Relaxed surfaces of Na2SiZnSSe3 (P-4m2)

Miller indices refer to the conventional cell with roughly a = 10.5 Å, c = 6.2 Å. A slab's termination, or an adsorbate's site, needn't be the most stable one. Unless it was free, the lattice is the bulk crystal's, which may come from another functional.

A (211) slab (24 Na, 12 S, 36 Se, 12 Si and 12 Zn atoms), relaxed in r2SCAN+rVV10 with the first 36 atoms held:
96
Lattice="12.2081 0 0 5.8171 15.0075 0 0 0 26.1013" pbc="T T F"
Na 9.667 4.884 11.187
Na 3.631 4.967 11.161
Na 6.471 12.386 11.19
Na 12.644 12.361 11.273
Se 6.702 4.207 11.673
Se 12.793 4.218 11.695
Se 3.579 1.876 11.916
Se 9.69 1.857 11.898
Si 1.311 2.091 12.127
Si 7.426 2.078 12.113
Zn 4.219 9.595 12.127
Zn 10.31 9.611 12.142
S 5.112 7.365 12.264
Se 11.182 7.315 12.397
Se 7.889 9.999 12.521
S 14.111 10.061 12.582
Na 8.003 6.829 12.98
Na 14.176 6.804 13.064
Na 17.015 14.223 13.093
Na 10.98 14.306 13.066
S 14.124 13.519 13.645
Se 7.986 13.651 13.592
S 4.751 11.273 13.767
Se 10.987 11.318 13.811
Zn 5.83 3.994 13.986
Zn 11.921 4.01 14.002
Si 8.714 11.528 14.016
Si 14.83 11.514 14.002
Se 6.702 1.687 14.252
Se 12.793 1.709 14.263
Se 3.423 4.388 14.371
Se 9.507 4.401 14.384
Na 9.667 1.216 14.94
Na 6.471 8.722 14.938
Na 12.644 8.805 14.912
Na 3.631 1.192 15.024
Na 2.672 6.105 7.308
Na 7.07 0.972 7.41
Na 10.501 3.658 7.466
Se 13.512 3.68 7.494
Se 12.392 13.056 7.647
Na 0.872 0.941 7.721
Se 9.954 0.528 7.834
Se 6.36 12.913 7.841
Se 3.83 0.715 7.901
S 7.787 3.579 7.9
Si 10.616 13.828 8.535
Si 16.714 13.669 8.569
Zn 7.167 5.472 8.77
Se 10.684 6.233 8.831
S 4.883 6.119 8.907
Na 5.395 2.959 9.288
Zn 12.767 4.993 9.256
Na 8.251 10.029 9.451
Na 14.395 10.046 9.657
S 5.015 9.674 9.835
Se 11.233 9.853 9.788
Se 13.977 7.218 9.892
S 7.745 7.371 9.934
Zn 9.036 0.288 10.187
Si 5.64 7.671 10.23
Si 11.752 7.678 10.217
Zn 2.882 0.243 10.258
Se 9.583 12.938 10.288
Se 15.652 12.903 10.353
Se 0.503 0.541 10.634
Se 6.642 0.516 10.593
Se 3.427 7.941 15.417
Se 9.503 7.974 15.488
Se 6.45 5.686 15.657
Se 12.522 5.723 15.678
Si 4.181 5.893 15.921
S 14.127 11.095 15.946
Zn 13.295 13.23 15.889
Si 10.241 5.895 15.989
Zn 7.221 13.3 15.992
Se 8.052 11.058 16.124
S 10.99 13.819 16.172
Se 16.992 13.696 16.262
Na 1.618 3.281 17.015
Si 6.13 0.393 17.086
Na 7.887 3.263 17.074
Si 12.09 0.437 17.236
Zn 13.963 7.086 17.437
Zn 7.925 7.21 17.419
S 13.932 14.98 17.384
S 5.267 2.162 17.477
Se 2.038 0.138 17.57
Se 11.102 2.31 17.596
Na 10.356 9.64 17.771
Na 15.821 9.728 17.766
Se 3.394 5.331 17.995
Se 9.52 5.491 18.089
Se 6.485 8.718 18.37
Se 13.002 8.837 18.49
Na 5.296 6.635 19.621
